Relaxed structures: P63/mcm Ti5Si3(10-10) on Fm-3m TiC(100)

3 cells of Ti5Si3(10-10) on 12 of TiC(100), with [1-213] along [010]; the film is strained by +3.1% and −4.4% in the plane and +0.9% along its normal. The learned potential PET-MAD placed the film on the substrate, for up to three pairs of terminations. DFT then relaxed up to 6 Å on each side of the interface, with the rest of the substrate held and the rest of the film rigid, and the same atoms of each slab alone.

The interface (72 C, 36 Si and 132 Ti atoms), relaxed in r2SCAN+rVV10:
240
Lattice="-6.1178 6.1178 0 -9.1767 -9.1767 0 0 0 38.4" pbc="T T F"
C -9.178 -6.118 7.21
C -6.119 -6.118 7.21
C -12.236 -3.059 7.21
C -9.178 -3.059 7.21
C -6.119 -3.059 7.21
C -3.06 -3.059 7.21
C -9.178 0 7.21
C -6.119 0 7.21
C -3.06 0 7.21
C -0.001 0 7.21
C -6.119 3.059 7.21
C -3.06 3.059 7.21
Ti -7.649 -7.647 7.31
Ti -10.708 -4.588 7.31
Ti -7.649 -4.588 7.31
Ti -4.59 -4.588 7.31
Ti -10.708 -1.529 7.31
Ti -7.649 -1.529 7.31
Ti -4.59 -1.529 7.31
Ti -1.531 -1.529 7.31
Ti -7.649 1.53 7.31
Ti -4.59 1.53 7.31
Ti -1.531 1.53 7.31
Ti -4.59 4.589 7.31
C -7.649 -7.648 9.383
Ti -9.178 -6.116 9.399
Ti -6.119 -6.116 9.399
C -10.708 -4.589 9.383
C -7.649 -4.589 9.383
C -4.59 -4.589 9.383
Ti -12.237 -3.057 9.399
Ti -9.178 -3.057 9.399
Ti -6.119 -3.057 9.399
Ti -3.06 -3.057 9.399
C -10.708 -1.53 9.383
C -7.649 -1.53 9.383
C -4.59 -1.53 9.383
C -1.531 -1.53 9.383
Ti -9.178 0.002 9.399
Ti -6.119 0.002 9.399
Ti -3.06 0.002 9.399
Ti -0.001 0.002 9.399
C -7.649 1.529 9.383
C -4.59 1.529 9.383
C -1.531 1.529 9.383
Ti -6.119 3.061 9.399
Ti -3.06 3.061 9.399
C -4.59 4.588 9.383
Ti -7.648 -7.645 11.544
C -9.177 -6.119 11.536
C -6.118 -6.119 11.536
Ti -10.707 -4.586 11.544
Ti -7.648 -4.586 11.544
Ti -4.589 -4.586 11.544
C -12.236 -3.06 11.536
C -9.177 -3.06 11.536
C -6.118 -3.06 11.536
C -3.059 -3.06 11.536
Ti -10.707 -1.527 11.544
Ti -7.648 -1.527 11.544
Ti -4.589 -1.527 11.544
Ti -1.53 -1.527 11.544
C -9.177 -0.001 11.536
C -6.118 -0.001 11.536
C -3.059 -0.001 11.536
C 0 -0.001 11.536
Ti -7.648 1.532 11.544
Ti -4.589 1.532 11.544
Ti -1.53 1.532 11.544
C -6.118 3.058 11.536
C -3.059 3.058 11.536
Ti -4.589 4.591 11.544
C -7.645 -7.64 13.707
Ti -9.178 -6.112 13.682
C -13.768 -4.583 13.695
C -10.71 -4.584 13.699
C -7.644 -4.587 13.7
Ti -12.231 -3.057 13.682
Ti -9.173 -3.057 13.691
Ti -6.122 -3.058 13.683
Ti -3.058 -3.051 13.686
C -10.699 -1.528 13.709
C -7.644 -1.527 13.714
C -4.591 -1.527 13.724
C -1.538 -1.525 13.702
Ti -12.231 0 13.69
Ti -9.172 -0.004 13.693
Ti -6.121 0.001 13.695
Ti -3.068 0.002 13.692
Ti -0.007 0.002 13.684
C -10.704 1.529 13.726
C -7.651 1.534 13.725
C -4.596 1.533 13.706
C -1.539 1.531 13.703
Ti -6.122 3.065 13.684
Ti -3.067 3.064 13.684
Ti -7.647 -7.633 15.798
C -9.19 -6.13 15.84
Ti -13.776 -4.565 15.812
Ti -10.701 -4.589 15.82
Ti -7.647 -4.616 15.834
Ti -10.704 -1.533 15.834
Ti -7.639 -1.524 15.845
Ti -4.593 -1.52 15.827
Ti -1.542 -1.49 15.833
Ti -10.693 1.516 15.809
Ti -7.652 1.539 15.823
Ti -4.598 1.531 15.827
Ti -1.548 1.528 15.802
C -6.129 3.073 15.848
C -9.181 -9.151 15.853
C -9.175 -3.066 15.859
C -6.105 -3.07 15.85
C -12.245 -3.045 15.863
C -3.067 -3.049 15.878
C -12.218 -0.003 15.89
C -9.172 -0.002 15.914
C -6.121 0.02 15.914
C -3.083 0.008 15.895
C -3.063 3.056 15.863
Ti -9.159 -9.089 17.925
Ti -9.233 -6.17 17.889
Ti -12.232 -6.113 17.898
Ti -12.267 -3.061 17.891
Ti -9.148 -3.113 17.919
Ti -6.144 -3.092 17.852
Ti -9.133 3.091 17.905
Ti -6.101 3.147 17.864
C -7.658 -4.664 18.033
C -10.745 -4.609 18.012
C -13.76 -4.55 17.984
Ti -9.146 -0.088 17.972
Ti -12.228 -0.026 17.986
Ti -3.083 0.043 17.996
Ti -6.143 0.06 17.98
C -10.707 -1.566 18.124
C -7.583 -1.543 18.102
C -1.535 -1.454 18.05
C -1.559 1.52 18.112
C -4.595 1.582 18.116
C -7.658 -7.601 18.158
C -4.658 -1.562 18.299
C -7.693 1.593 18.307
C -10.661 1.555 18.39
Si -10.595 -4.804 19.893
Si -4.784 4.764 19.85
Ti -7.918 -5.459 20.121
Si -5.627 -4.2 20.088
Ti -11.015 -2.026 20.146
Si -3.916 -2.006 20.055
Ti -1.406 -0.9 20.122
Si -7.055 2.58 20.088
Ti -6.536 -1.626 20.178
Ti -9.284 1.333 20.231
Ti -4.521 1.972 20.168
Si -8.748 -3.062 20.397
Ti -10.726 -7.057 21.392
Ti -14.082 -2.334 21.456
Ti -3.893 -0.263 21.825
Ti -11.708 0.089 21.837
Ti -12.394 -4.717 21.899
Ti -8.994 -1.186 21.922
Ti -6.649 1 21.886
Ti -4.745 -3.134 22.247
Ti -8.352 3.492 22.155
Ti -5.81 3.913 22.159
Ti -9.86 -4.18 22.336
Ti -7.254 -3.701 22.263
Si -8.252 -6.167 22.55
Si -1.229 -0.16 22.545
Si -11.566 -2.298 22.638
Si -6.367 -1.281 22.739
Si -4.08 2.084 22.651
Si -9.28 1.091 22.772
Si -11.068 -5.875 23.944
Si -13.803 -3.546 23.919
Si -5.807 -4.801 24.088
Si -8.701 -2.561 24.094
Si -3.665 -1.527 24.073
Si -6.922 2.355 24.057
Ti -9.346 -7.742 24.377
Ti -5.266 0.432 24.438
Ti -2.704 0.886 24.448
Ti -12.927 -1.112 24.455
Ti -10.367 -0.662 24.45
Ti -7.816 -0.103 24.509
Ti -8.509 -4.899 24.921
Ti -11.213 -3.538 24.934
Ti -4.445 3.309 24.925
Ti -7.126 4.687 24.895
Ti -6.113 -2.514 25.015
Ti -9.499 2.315 25.026
Si -8.224 -6.764 26.59
Ti -10.963 -6.172 26.59
Ti -5.865 -5.152 26.59
Ti -13.844 -3.223 26.59
Ti -8.746 -2.204 26.59
Si -11.484 -1.609 26.589
Ti -3.648 -1.184 26.59
Si -6.386 -0.59 26.589
Si -9.244 0.374 26.59
Si -1.288 0.43 26.589
Si -4.146 1.393 26.59
Ti -6.884 1.985 26.59
Ti -8.506 -4.87 28.195
Ti -11.202 -3.506 28.191
Ti -6.104 -2.486 28.191
Ti -9.525 2.268 28.195
Ti -4.427 3.287 28.195
Ti -7.124 4.652 28.191
Ti -12.914 -1.128 28.723
Ti -7.815 -0.109 28.723
Ti -2.717 0.911 28.723
Ti -9.344 -7.758 28.798
Ti -10.363 -0.62 28.798
Ti -5.265 0.399 28.798
Si -10.989 -5.817 29.086
Si -5.891 -4.797 29.086
Si -13.814 -3.577 29.088
Si -8.716 -2.558 29.088
Si -3.618 -1.538 29.088
Si -6.91 2.34 29.086
Si -8.205 -6.114 30.628
Si -11.503 -2.262 30.624
Si -6.405 -1.243 30.624
Si -1.307 -0.223 30.624
Si -9.225 1.024 30.628
Si -4.127 2.043 30.628
Ti -9.856 -4.188 30.807
Ti -4.758 -3.168 30.807
Ti -5.777 3.969 30.807
Ti -12.402 -4.697 30.937
Ti -7.304 -3.678 30.937
Ti -8.323 3.46 30.937
Ti -10.683 -6.994 31.305
Ti -14.123 -2.4 31.306
Ti -9.025 -1.38 31.306
Ti -3.927 -0.361 31.306
Ti -11.703 0.143 31.305
Ti -6.605 1.163 31.305

The strained slab of P63/mcm Ti5Si3(10-10) alone (36 Si and 60 Ti atoms), relaxed in r2SCAN+rVV10:
96
Lattice="-6.1178 6.1178 0 -9.1767 -9.1767 0 0 0 25.6" pbc="T T F"
Si -11.151 -5.186 7.154
Si -13.678 -4.169 7.154
Si -6.054 -4.167 7.154
Si -8.581 -3.15 7.155
Si -3.481 -2.131 7.155
Si -7.074 2.97 7.155
Ti -8.372 -5.728 7.315
Ti -11.359 -2.607 7.315
Ti -6.262 -1.587 7.315
Ti -1.163 -0.569 7.315
Ti -9.392 1.408 7.315
Ti -4.295 2.429 7.315
Ti -10.759 -7.071 8.805
Ti -14.07 -2.285 8.806
Ti -8.972 -1.265 8.806
Ti -3.874 -0.246 8.806
Ti -11.778 0.066 8.805
Ti -6.681 1.085 8.806
Ti -9.866 -4.168 9.305
Ti -4.768 -3.149 9.303
Ti -5.787 3.988 9.304
Ti -12.415 -4.678 9.359
Ti -7.316 -3.658 9.36
Ti -8.336 3.479 9.36
Si -8.271 -6.105 9.762
Si -11.46 -2.231 9.762
Si -6.361 -1.212 9.762
Si -1.263 -0.192 9.761
Si -9.292 1.032 9.763
Si -4.192 2.052 9.762
Si -10.949 -5.81 11.146
Si -5.85 -4.791 11.146
Si -13.882 -3.546 11.146
Si -8.783 -2.526 11.146
Si -3.686 -1.507 11.146
Si -6.87 2.347 11.146
Ti -9.356 -7.736 11.544
Ti -10.375 -0.6 11.545
Ti -5.277 0.421 11.545
Ti -12.924 -1.11 11.564
Ti -7.826 -0.09 11.564
Ti -2.728 0.929 11.564
Ti -8.486 -4.835 12.061
Ti -11.245 -3.501 12.06
Ti -6.147 -2.482 12.06
Ti -9.505 2.303 12.061
Ti -4.408 3.322 12.06
Ti -7.167 4.656 12.06
Si -8.235 -6.745 13.696
Ti -10.973 -6.153 13.696
Ti -5.875 -5.134 13.696
Ti -13.855 -3.205 13.696
Ti -8.757 -2.185 13.696
Si -11.495 -1.591 13.696
Ti -3.659 -1.165 13.696
Si -6.397 -0.571 13.696
Si -9.254 0.392 13.696
Si -1.298 0.449 13.696
Si -4.156 1.412 13.696
Ti -6.895 2.004 13.696
Ti -8.516 -4.851 15.301
Ti -11.213 -3.487 15.298
Ti -6.115 -2.467 15.298
Ti -9.536 2.286 15.301
Ti -4.438 3.306 15.301
Ti -7.134 4.67 15.298
Ti -12.924 -1.11 15.83
Ti -7.826 -0.09 15.83
Ti -2.728 0.929 15.83
Ti -9.354 -7.739 15.904
Ti -10.374 -0.602 15.904
Ti -5.276 0.418 15.904
Si -10.999 -5.798 16.193
Si -5.901 -4.779 16.193
Si -13.825 -3.559 16.195
Si -8.726 -2.539 16.195
Si -3.628 -1.52 16.195
Si -6.921 2.359 16.193
Si -8.216 -6.095 17.735
Si -11.514 -2.244 17.731
Si -6.416 -1.224 17.731
Si -1.318 -0.205 17.731
Si -9.235 1.042 17.735
Si -4.137 2.062 17.735
Ti -9.866 -4.169 17.913
Ti -4.768 -3.15 17.913
Ti -5.788 3.988 17.913
Ti -12.412 -4.679 18.044
Ti -7.314 -3.659 18.044
Ti -8.334 3.478 18.044
Ti -10.694 -6.976 18.411
Ti -14.133 -2.381 18.413
Ti -9.035 -1.362 18.413
Ti -3.937 -0.342 18.413
Ti -11.713 0.162 18.411
Ti -6.615 1.181 18.411
